Relaxed point defects in TiMg11Zn4S16 (I4/mmm)

Each is one defect in a periodic cell, named by the atoms that it adds and removes. Nearby atoms may have rearranged, and its site needn't be the most stable one. Unless it was free, the lattice is the bulk crystal's, which may come from another functional.

One interstitial H atom (HMg11S16TiZn4, net moment 1 μB), relaxed in r2SCAN with the lattice free:
33
Lattice="-5.1405 -5.1406 -5.1963 -10.292 -10.2921 0.0223 -10.3794 0.1094 -10.4037" pbc="T T T"
Mg -20.624 -12.767 -12.957
Mg -15.469 -7.622 -12.961
Mg -12.948 -4.994 -13.019
Mg -18.093 -10.157 -12.92
S -18.167 -10.084 -10.35
S -15.619 -7.589 -10.353
Mg -10.293 -5.085 -10.356
S -20.201 -12.8 -10.339
Mg -15.52 -10.15 -10.344
S -12.941 -5.032 -10.346
Mg -12.917 -10.185 -7.754
S -12.857 -7.583 -7.752
S -10.346 -5.059 -7.752
Mg -7.77 -5.048 -7.771
S -7.726 -2.422 -7.762
Mg -15.453 -12.809 -7.713
S -15.494 -10.202 -7.741
Zn -12.765 -7.509 -5.289
Zn -7.656 -2.33 -5.299
Zn -7.852 -7.807 -5.232
Ti -5.415 -5.37 -5.15
S -7.803 -4.626 -5.154
S -15.379 -12.884 -5.143
S -12.884 -10.336 -5.145
Mg -10.35 -10.304 -5.14
S -10.327 -7.657 -5.139
H -6.683 -6.639 -4.995
S -7.728 -7.683 -2.629
S -5.188 -5.143 -2.6
Mg -5.149 -2.524 -2.616
S -10.334 -10.289 -2.487
S -2.573 -2.528 -2.428
Zn -7.703 -7.658 -0.126
